Relaxed crystal structures

ScRh6SiP3 (P-6), relaxed in r2SCAN:
{"group": "P-6", "cell": {"a": 6.978, "c": 3.658}, "sites": [["Sc", "1a", 0, 0, 0], ["Rh", "3j", 0.4996, 0.0713, 0], ["Rh", "3k", 0.1745, 0.7853, 0.5], ["Si", "1c", "1/3", "2/3", 0], ["P", "3k", 0.3678, 0.1726, 0.5]]}

ScRh5P (P4/mmm), relaxed in r2SCAN:
{"group": "P4/mmm", "cell": {"a": 3.914, "c": 6.627}, "sites": [["Sc", "1c", 0.5, 0.5, 0], ["Rh", "1a", 0, 0, 0], ["Rh", "4i", 0, 0.5, 0.2968], ["P", "1b", 0, 0, 0.5]]}

Sc2Ir6P (Fm-3m), relaxed in r2SCAN:
{"group": "Fm-3m", "cell": {"a": 8.229}, "sites": [["Sc", "8c", 0.25, 0.25, 0.25], ["Ir", "24e", 0.2677, 0, 0], ["P", "4a", 0, 0, 0]]}

ScRh4PtP (P4/mmm), relaxed in r2SCAN:
{"group": "P4/mmm", "cell": {"a": 3.911, "c": 6.722}, "sites": [["Sc", "1c", 0.5, 0.5, 0], ["Pt", "1a", 0, 0, 0], ["Rh", "4i", 0, 0.5, 0.2993], ["P", "1b", 0, 0, 0.5]]}

ScIr5P (P4/mmm), relaxed in r2SCAN:
{"group": "P4/mmm", "cell": {"a": 3.937, "c": 6.676}, "sites": [["Sc", "1c", 0.5, 0.5, 0], ["Ir", "1a", 0, 0, 0], ["Ir", "4i", 0, 0.5, 0.2944], ["P", "1b", 0, 0, 0.5]]}

Sc2Ir5P2 (P4/mmm), relaxed in r2SCAN:
{"group": "P4/mmm", "cell": {"a": 4.007, "c": 8.426}, "sites": [["Sc", "1c", 0.5, 0.5, 0], ["Sc", "1d", 0.5, 0.5, 0.5], ["Ir", "1a", 0, 0, 0], ["Ir", "4i", 0, 0.5, 0.2372], ["P", "2g", 0, 0, 0.3689]]}

YScRh5P2 (P4/mmm), relaxed in r2SCAN:
{"group": "P4/mmm", "cell": {"a": 4.026, "c": 8.531}, "sites": [["Sc", "1c", 0.5, 0.5, 0], ["Y", "1d", 0.5, 0.5, 0.5], ["Rh", "1a", 0, 0, 0], ["Rh", "4i", 0, 0.5, 0.2329], ["P", "2g", 0, 0, 0.3574]]}

CaScIr5P2 (P4/mmm), relaxed in PBEsol:
{"group": "P4/mmm", "cell": {"a": 3.993, "c": 8.611}, "sites": [["Sc", "1c", 0.5, 0.5, 0], ["Ca", "1d", 0.5, 0.5, 0.5], ["Ir", "1a", 0, 0, 0], ["Ir", "4i", 0, 0.5, 0.2268], ["P", "2g", 0, 0, 0.3623]]}

ScTiIr5P2 (P4/mmm), relaxed in PBEsol:
{"group": "P4/mmm", "cell": {"a": 3.93, "c": 8.411}, "sites": [["Ti", "1c", 0.5, 0.5, 0], ["Sc", "1d", 0.5, 0.5, 0.5], ["Ir", "1a", 0, 0, 0], ["Ir", "4i", 0, 0.5, 0.2284], ["P", "2g", 0, 0, 0.371]]}

ScVIr5P2 (P4/mmm), relaxed in PBEsol:
{"group": "P4/mmm", "cell": {"a": 3.895, "c": 8.435}, "sites": [["V", "1c", 0.5, 0.5, 0], ["Sc", "1d", 0.5, 0.5, 0.5], ["Ir", "1a", 0, 0, 0], ["Ir", "4i", 0, 0.5, 0.2241], ["P", "2g", 0, 0, 0.3723]]}

ScTiRh5P2 (P4/mmm), relaxed in r2SCAN:
{"group": "P4/mmm", "cell": {"a": 3.934, "c": 8.358}, "sites": [["Ti", "1c", 0.5, 0.5, 0], ["Sc", "1d", 0.5, 0.5, 0.5], ["Rh", "1a", 0, 0, 0], ["Rh", "4i", 0, 0.5, 0.23], ["P", "2g", 0, 0, 0.3675]]}

Sc2Rh4IrP2 (P4/mmm), relaxed in PBEsol:
{"group": "P4/mmm", "cell": {"a": 3.953, "c": 8.412}, "sites": [["Sc", "1c", 0.5, 0.5, 0], ["Sc", "1d", 0.5, 0.5, 0.5], ["Ir", "1a", 0, 0, 0], ["Rh", "4i", 0, 0.5, 0.237], ["P", "2g", 0, 0, 0.3678]]}

ScZrRh5P2 (P4/mmm), relaxed in PBEsol:
{"group": "P4/mmm", "cell": {"a": 3.96, "c": 8.442}, "sites": [["Zr", "1c", 0.5, 0.5, 0], ["Sc", "1d", 0.5, 0.5, 0.5], ["Rh", "1a", 0, 0, 0], ["Rh", "4i", 0, 0.5, 0.2376], ["P", "2g", 0, 0, 0.3686]]}

ScTiIr5P2 (P4/mmm), relaxed in r2SCAN:
{"group": "P4/mmm", "cell": {"a": 3.949, "c": 8.435}, "sites": [["Ti", "1c", 0.5, 0.5, 0], ["Sc", "1d", 0.5, 0.5, 0.5], ["Ir", "1a", 0, 0, 0], ["Ir", "4i", 0, 0.5, 0.2295], ["P", "2g", 0, 0, 0.3707]]}
